Relaxed structures: Fm-3m LiCl(100) on I4/mmm Ca4Sb2O(001)

8 cells of LiCl(100) on 5 of Ca4Sb2O(001), with [010] along [2-10]; the film is strained by +2.9% and +2.9% in the plane and −1.7% along its normal. The learned potential PET-MAD placed the film on the substrate, for up to three pairs of terminations. DFT then relaxed up to 6 Å on each side of the interface, with the rest of the substrate held and the rest of the film rigid, and the same atoms of each slab alone.

The interface (60 Ca, 64 Cl, 64 Li, 15 O and 30 Sb atoms), relaxed in r2SCAN+rVV10:
233
Lattice="4.679 9.358 0 -9.358 4.679 0 0 0 56" pbc="T T F"
Ca 0 0 6.99
Ca -4.679 4.679 6.99
Ca 0 4.679 6.99
Ca -4.679 9.357 6.99
Ca 0 9.357 6.99
Sb -2.343 2.341 7.226
Sb -7.022 7.02 7.226
Sb -2.343 7.02 7.226
Sb 2.336 7.02 7.226
Sb -2.343 11.699 7.226
Ca -4.678 2.338 9.516
Ca 0.001 2.338 9.516
Ca -7.02 4.676 9.515
O -4.679 4.677 9.459
Ca -2.341 4.676 9.515
O 0 4.677 9.459
Ca 2.338 4.676 9.515
Ca -4.678 7.017 9.516
Ca 0.001 7.017 9.516
O -4.679 9.356 9.459
Ca -2.341 9.355 9.515
O 0 9.356 9.459
Ca 2.338 9.355 9.515
O 4.679 9.356 9.459
Ca -4.678 11.696 9.516
Sb -2.34 2.34 11.783
Sb -7.018 7.019 11.783
Sb -2.339 7.019 11.783
Sb 2.34 7.019 11.783
Sb -2.34 11.697 11.783
Ca 0 0 12.205
Ca -4.679 4.679 12.205
Ca 0 4.679 12.205
Ca -4.679 9.358 12.205
Ca 0 9.358 12.205
Ca -2.34 2.34 14.959
Ca -7.018 7.019 14.959
Ca -2.339 7.019 14.959
Ca 2.34 7.019 14.959
Ca -2.34 11.697 14.959
Sb 0 0 15.381
Sb -4.679 4.679 15.381
Sb 0 4.679 15.381
Sb -4.679 9.358 15.381
Sb 0 9.358 15.381
Ca -4.679 2.339 17.645
O -2.34 2.34 17.645
Ca 0 2.34 17.645
Ca -7.018 4.679 17.645
Ca -2.34 4.679 17.645
Ca 2.339 4.679 17.645
O -7.018 7.019 17.645
Ca -4.679 7.019 17.645
O -2.339 7.019 17.645
Ca 0 7.018 17.645
O 2.34 7.019 17.645
Ca -2.34 9.358 17.645
Ca 2.339 9.358 17.645
Ca -4.679 11.697 17.645
O -2.34 11.697 17.645
Sb 0 0 19.909
Sb -4.679 4.679 19.909
Sb 0 4.679 19.909
Sb -4.679 9.358 19.909
Sb 0 9.358 19.909
Ca -2.34 2.34 20.331
Ca -7.018 7.019 20.331
Ca -2.339 7.019 20.331
Ca 2.34 7.019 20.331
Ca -2.34 11.697 20.331
Ca 0 0 23.086
Ca -4.679 4.679 23.086
Ca 0 4.679 23.086
Ca -4.679 9.358 23.086
Ca 0 9.358 23.086
Sb -2.34 2.34 23.508
Sb -7.018 7.019 23.508
Sb -2.339 7.019 23.508
Sb 2.34 7.019 23.508
Sb -2.34 11.697 23.508
O 0 0.011 25.801
Ca 0.002 2.348 25.785
Ca -7.024 4.689 25.789
Ca -2.344 4.681 25.805
Ca -4.679 7.019 25.828
Ca -0.002 7.01 25.787
Ca -2.333 9.347 25.789
O 0.001 9.347 25.803
Ca -7.014 9.357 25.807
Ca 2.34 9.357 25.764
Ca -4.665 11.707 25.776
Ca -0.012 11.687 25.776
O -4.685 4.676 25.866
O 0 4.679 25.855
O -4.671 9.361 25.867
Sb -2.366 2.313 28.033
Sb 2.369 7.042 28.038
Sb -2.337 11.699 28.032
Sb -7.037 7.045 28.067
Sb -2.323 6.993 28.065
Ca -0.02 0.042 28.379
Ca -4.725 4.603 28.373
Ca -0.005 4.676 28.42
Ca 0.026 9.316 28.38
Ca -4.631 9.434 28.371
Li -2.791 2.195 30.904
Li 2.838 7.157 30.91
Cl -0.259 0.459 31.16
Cl -5.016 3.286 31.232
Cl 0.301 8.895 31.161
Cl -4.29 10.744 31.238
Cl -1.608 4.27 31.383
Cl 1.675 5.083 31.402
Li 0.886 2.715 31.469
Li -7.311 4.218 31.479
Li -0.82 6.637 31.493
Li -2.002 9.805 31.491
Cl -6.267 6.418 31.68
Cl -3.03 7.608 31.689
Li -3.905 5.38 31.775
Li -5.393 8.649 31.783
Cl -2.865 1.735 33.804
Cl 2.921 7.618 33.808
Li -0.595 0.517 33.861
Cl 0.582 2.848 33.937
Li -5.138 2.915 33.91
Cl -7.58 4.005 33.893
Li -1.662 4.034 33.913
Li 1.724 5.313 33.916
Cl -0.525 6.498 33.942
Li 0.652 8.837 33.864
Cl -1.721 10.024 33.898
Li -4.166 11.116 33.911
Li -6.436 6.387 34.047
Cl -4.009 5.21 34.077
Li -2.87 7.638 34.052
Cl -5.29 8.815 34.081
Cl -0.556 0.581 36.445
Li -2.895 1.75 36.445
Cl -5.235 2.92 36.445
Li 0.614 2.92 36.445
Li -7.574 4.09 36.445
Cl -1.726 4.09 36.445
Li -4.065 5.26 36.445
Cl 1.784 5.26 36.445
Cl -6.405 6.429 36.445
Li -0.556 6.429 36.445
Cl -2.895 7.599 36.445
Li 2.953 7.599 36.445
Li -5.235 8.769 36.445
Cl 0.614 8.769 36.445
Li -1.726 9.938 36.445
Cl -4.065 11.108 36.445
Li -0.556 0.581 38.944
Cl -2.895 1.75 38.944
Li -5.235 2.92 38.944
Cl 0.614 2.92 38.944
Cl -7.574 4.09 38.944
Li -1.726 4.09 38.944
Cl -4.065 5.26 38.944
Li 1.784 5.26 38.944
Li -6.405 6.429 38.944
Cl -0.556 6.429 38.944
Li -2.895 7.599 38.944
Cl 2.953 7.599 38.944
Cl -5.235 8.769 38.944
Li 0.614 8.769 38.944
Cl -1.726 9.938 38.944
Li -4.065 11.108 38.944
Cl -0.556 0.581 41.443
Li -2.895 1.75 41.443
Cl -5.235 2.92 41.443
Li 0.614 2.92 41.443
Li -7.574 4.09 41.443
Cl -1.726 4.09 41.443
Li -4.065 5.26 41.443
Cl 1.784 5.26 41.443
Cl -6.405 6.429 41.443
Li -0.556 6.429 41.443
Cl -2.895 7.599 41.443
Li 2.953 7.599 41.443
Li -5.235 8.769 41.443
Cl 0.614 8.769 41.443
Li -1.726 9.938 41.443
Cl -4.065 11.108 41.443
Li -0.556 0.581 43.942
Cl -2.895 1.75 43.942
Li -5.235 2.92 43.942
Cl 0.614 2.92 43.942
Cl -7.574 4.09 43.942
Li -1.726 4.09 43.942
Cl -4.065 5.26 43.942
Li 1.784 5.26 43.942
Li -6.405 6.429 43.942
Cl -0.556 6.429 43.942
Li -2.895 7.599 43.942
Cl 2.953 7.599 43.942
Cl -5.235 8.769 43.942
Li 0.614 8.769 43.942
Cl -1.726 9.938 43.942
Li -4.065 11.108 43.942
Cl -0.558 0.578 46.414
Cl -5.237 2.917 46.414
Cl -1.727 4.087 46.414
Cl 1.782 5.257 46.414
Cl -6.406 6.427 46.414
Cl -2.897 7.596 46.414
Cl 0.612 8.766 46.414
Cl -4.067 11.105 46.414
Li -2.882 1.757 46.475
Li 0.627 2.927 46.475
Li -7.561 4.097 46.475
Li -4.052 5.267 46.475
Li -0.542 6.436 46.475
Li 2.967 7.606 46.475
Li -5.221 8.776 46.475
Li -1.712 9.946 46.475
Li -0.552 0.582 48.807
Li -5.231 2.922 48.807
Li -1.722 4.091 48.807
Li 1.788 5.261 48.807
Li -6.4 6.431 48.807
Li -2.891 7.601 48.807
Li 0.618 8.77 48.807
Li -4.061 11.11 48.807
Cl -2.894 1.747 48.982
Cl 0.615 2.917 48.982
Cl -7.573 4.087 48.982
Cl -4.064 5.257 48.982
Cl -0.554 6.426 48.982
Cl 2.955 7.596 48.982
Cl -5.233 8.766 48.982
Cl -1.724 9.936 48.982

The strained slab of Fm-3m LiCl(100) alone (64 Cl and 64 Li atoms), relaxed in r2SCAN+rVV10:
128
Lattice="4.679 9.358 0 -9.358 4.679 0 0 0 30.72" pbc="T T F"
Cl -0.548 0.578 6.572
Cl -5.228 2.918 6.572
Cl -1.718 4.087 6.572
Cl 1.791 5.257 6.572
Cl -6.397 6.427 6.572
Cl -2.888 7.596 6.572
Cl 0.621 8.766 6.572
Cl -4.058 11.106 6.572
Li -2.887 1.749 6.747
Li 0.622 2.918 6.747
Li -7.566 4.088 6.747
Li -4.057 5.258 6.747
Li -0.548 6.428 6.747
Li 2.962 7.597 6.747
Li -5.226 8.767 6.747
Li -1.717 9.937 6.747
Li -0.547 0.58 9.079
Cl -2.887 1.75 9.14
Li -5.226 2.92 9.079
Cl 0.622 2.919 9.14
Cl -7.566 4.089 9.14
Li -1.717 4.089 9.079
Cl -4.057 5.259 9.14
Li 1.792 5.259 9.079
Li -6.396 6.429 9.079
Cl -0.548 6.428 9.14
Li -2.887 7.599 9.079
Cl 2.961 7.598 9.14
Cl -5.227 8.768 9.14
Li 0.622 8.768 9.079
Cl -1.718 9.938 9.14
Li -4.057 11.108 9.079
Cl -0.548 0.582 11.611
Li -2.888 1.751 11.611
Cl -5.227 2.921 11.611
Li 0.622 2.921 11.611
Li -7.567 4.091 11.611
Cl -1.718 4.091 11.611
Li -4.057 5.261 11.611
Cl 1.791 5.261 11.611
Cl -6.397 6.43 11.611
Li -0.548 6.43 11.611
Cl -2.888 7.6 11.611
Li 2.961 7.6 11.611
Li -5.227 8.77 11.611
Cl 0.622 8.77 11.611
Li -1.718 9.94 11.611
Cl -4.057 11.109 11.611
Li -0.548 0.582 14.11
Cl -2.888 1.751 14.11
Li -5.227 2.921 14.11
Cl 0.622 2.921 14.11
Cl -7.567 4.091 14.11
Li -1.718 4.091 14.11
Cl -4.057 5.261 14.11
Li 1.791 5.261 14.11
Li -6.397 6.43 14.11
Cl -0.548 6.43 14.11
Li -2.888 7.6 14.11
Cl 2.961 7.6 14.11
Cl -5.227 8.77 14.11
Li 0.622 8.77 14.11
Cl -1.718 9.94 14.11
Li -4.057 11.109 14.11
Cl -0.548 0.582 16.609
Li -2.888 1.751 16.609
Cl -5.227 2.921 16.609
Li 0.622 2.921 16.609
Li -7.567 4.091 16.609
Cl -1.718 4.091 16.609
Li -4.057 5.261 16.609
Cl 1.791 5.261 16.609
Cl -6.397 6.43 16.609
Li -0.548 6.43 16.609
Cl -2.888 7.6 16.609
Li 2.961 7.6 16.609
Li -5.227 8.77 16.609
Cl 0.622 8.77 16.609
Li -1.718 9.94 16.609
Cl -4.057 11.109 16.609
Li -0.548 0.582 19.108
Cl -2.888 1.751 19.108
Li -5.227 2.921 19.108
Cl 0.622 2.921 19.108
Cl -7.567 4.091 19.108
Li -1.718 4.091 19.108
Cl -4.057 5.261 19.108
Li 1.791 5.261 19.108
Li -6.397 6.43 19.108
Cl -0.548 6.43 19.108
Li -2.888 7.6 19.108
Cl 2.961 7.6 19.108
Cl -5.227 8.77 19.108
Li 0.622 8.77 19.108
Cl -1.718 9.94 19.108
Li -4.057 11.109 19.108
Cl -0.55 0.579 21.58
Li -2.874 1.758 21.642
Cl -5.229 2.918 21.58
Li 0.635 2.928 21.642
Li -7.553 4.098 21.642
Cl -1.719 4.088 21.58
Li -4.044 5.268 21.642
Cl 1.79 5.258 21.58
Cl -6.399 6.428 21.58
Li -0.535 6.437 21.642
Cl -2.889 7.597 21.58
Li 2.975 7.607 21.642
Li -5.213 8.777 21.642
Cl 0.62 8.767 21.58
Li -1.704 9.947 21.642
Cl -4.059 11.107 21.58
Li -0.544 0.583 23.973
Li -5.223 2.923 23.973
Li -1.714 4.092 23.973
Li 1.796 5.262 23.973
Li -6.393 6.432 23.973
Li -2.883 7.602 23.973
Li 0.626 8.771 23.973
Li -4.053 11.111 23.973
Cl -2.886 1.748 24.148
Cl 0.623 2.918 24.148
Cl -7.565 4.088 24.148
Cl -4.056 5.258 24.148
Cl -0.547 6.427 24.148
Cl 2.963 7.597 24.148
Cl -5.226 8.767 24.148
Cl -1.716 9.937 24.148
